Relaxed structures from a DFT study of hexafluorobutadiene adsorbed on a free monolayer of MoS2

They can include metastable forms and reference structures, such as a clean host or a free molecule. Learned potentials proposed many of the starting structures, and made any amorphous part.

A slab (C4F6Mo16S32), relaxed in r2SCAN+rVV10 with the first atom held:
58
Lattice="12.6927 0 0 -6.3464 10.9922 0 0 0 24" pbc="T T F"
S 1.587 0.916 5
S 4.76 0.917 4.997
S 7.935 0.916 4.997
S 11.108 0.914 5.001
S 0.002 3.662 5
S 3.173 3.664 5.001
S 6.346 3.663 4.997
S 9.522 3.661 4.996
S -1.585 6.409 4.994
S 1.589 6.41 4.999
S 4.759 6.411 4.999
S 7.932 6.411 4.994
S -3.173 9.161 4.994
S 0.002 9.159 4.995
S 3.176 9.159 4.999
S 6.347 9.161 4.998
Mo 7.934 4.577 6.55
Mo -3.171 7.328 6.547
Mo -1.586 10.076 6.549
Mo 0.001 1.831 6.556
Mo 3.174 1.831 6.555
Mo 6.347 1.831 6.553
Mo 9.521 1.831 6.554
Mo -1.586 4.578 6.553
Mo 1.587 4.58 6.556
Mo 4.761 4.579 6.555
Mo 0 7.326 6.551
Mo 3.174 7.327 6.555
Mo 6.346 7.328 6.551
Mo -4.758 10.075 6.554
Mo 1.589 10.076 6.551
Mo 4.762 10.075 6.556
S 1.589 0.914 8.111
S 4.761 0.914 8.108
S 7.933 0.914 8.109
S 11.107 0.915 8.111
S -0.001 3.664 8.111
S 3.175 3.663 8.111
S 6.349 3.663 8.109
S 9.52 3.663 8.108
S -1.588 6.412 8.105
S 1.585 6.413 8.111
S 4.762 6.412 8.11
S 7.935 6.412 8.098
S -3.17 9.158 8.106
S 0.001 9.16 8.099
S 3.173 9.16 8.111
S 6.349 9.158 8.111
F 9.157 5.502 11.087
F -1.188 10.05 11.095
C 8.783 6.748 11.243
C -0.813 8.803 11.243
F 7.48 6.87 11.34
C -3.08 7.796 11.326
C -1.642 7.755 11.323
F 0.49 8.682 11.331
F -1.084 6.541 11.452
F -3.637 9.009 11.467

A slab (C4F6Mo16S32), relaxed in r2SCAN+rVV10 with the first atom held:
58
Lattice="12.6927 0 0 -6.3464 10.9922 0 0 0 24" pbc="T T F"
S 1.587 0.916 5
S 4.76 0.914 5.001
S 7.933 0.914 5.001
S 11.106 0.916 4.998
S 0.001 3.661 5.001
S 3.173 3.66 5.001
S 6.345 3.659 4.998
S 9.521 3.659 4.998
S -1.582 6.407 4.995
S 1.587 6.408 4.999
S 4.757 6.407 4.994
S 7.935 6.407 4.99
S -3.171 9.16 4.994
S 0.001 9.158 4.999
S 3.171 9.158 4.996
S 6.346 9.16 4.992
Mo 7.934 4.577 6.549
Mo -3.171 7.325 6.545
Mo 6.347 7.325 6.544
Mo -4.76 10.073 6.55
Mo 4.758 10.074 6.549
Mo 0 1.829 6.556
Mo 3.174 1.829 6.557
Mo 6.346 1.829 6.556
Mo 9.52 1.829 6.555
Mo -1.586 4.577 6.554
Mo 1.587 4.577 6.556
Mo 4.76 4.577 6.553
Mo 0 7.325 6.554
Mo 3.173 7.326 6.552
Mo -1.586 10.073 6.554
Mo 1.587 10.073 6.555
S 1.587 0.91 8.111
S 4.76 0.912 8.112
S 7.933 0.913 8.111
S 11.106 0.911 8.11
S -0.001 3.662 8.111
S 3.175 3.663 8.112
S 6.348 3.664 8.11
S 9.518 3.663 8.11
S -1.589 6.411 8.108
S 1.588 6.411 8.11
S 4.763 6.412 8.104
S 7.936 6.412 8.096
S -3.174 9.153 8.104
S 0 9.157 8.11
S 3.175 9.157 8.109
S 6.343 9.154 8.098
F 7.547 5.16 11.159
F 5.376 5.302 11.228
C 6.51 5.961 11.197
C 6.566 7.299 11.214
F -3.771 7.452 11.231
C 7.754 8.113 11.214
C -4.883 9.451 11.218
F -5.92 10.252 11.198
F 5.399 7.961 11.251
F -3.749 10.111 11.252

A slab (C4F6Mo16S32), relaxed in r2SCAN+rVV10 with the first atom held:
58
Lattice="12.6927 0 0 -6.3464 10.9922 0 0 0 24" pbc="T T F"
S 1.587 0.916 5
S 4.76 0.917 4.999
S 7.933 0.919 4.997
S 11.107 0.917 4.998
S 0 3.662 4.997
S 3.175 3.663 4.998
S 6.347 3.665 5
S 9.519 3.664 4.998
S -1.588 6.412 4.996
S 1.588 6.411 4.994
S 4.761 6.412 4.999
S 7.933 6.412 5
S -3.173 9.161 4.999
S 0 9.162 4.994
S 3.176 9.16 4.994
S 6.348 9.16 4.999
Mo 0.002 7.328 6.549
Mo 1.589 10.078 6.548
Mo 0 1.832 6.555
Mo 3.174 1.832 6.555
Mo 6.347 1.832 6.555
Mo 9.52 1.832 6.554
Mo -1.586 4.578 6.552
Mo 1.587 4.579 6.551
Mo 4.76 4.581 6.555
Mo 7.934 4.58 6.556
Mo -3.173 7.329 6.554
Mo 3.173 7.328 6.552
Mo 6.346 7.328 6.556
Mo -4.759 10.076 6.555
Mo -1.586 10.076 6.553
Mo 4.761 10.077 6.552
S 1.587 0.916 8.111
S 4.761 0.915 8.11
S 7.934 0.914 8.109
S 11.106 0.915 8.11
S 0.001 3.665 8.11
S 3.172 3.665 8.11
S 6.346 3.664 8.111
S 9.521 3.664 8.11
S -1.584 6.41 8.103
S 1.585 6.41 8.102
S 4.758 6.414 8.111
S 7.934 6.413 8.111
S -3.172 9.161 8.11
S 0.006 9.162 8.103
S 3.173 9.162 8.104
S 6.346 9.161 8.11
F 2.794 7.502 10.858
F -1.288 8.121 10.887
C -0.703 7.028 11.316
C 1.616 7.926 11.357
F 2.424 10.113 11.396
C 0.612 6.908 11.521
F -1.562 6.073 11.568
C 1.499 9.222 11.653
F 1.068 5.709 11.931
F 0.441 9.754 12.215
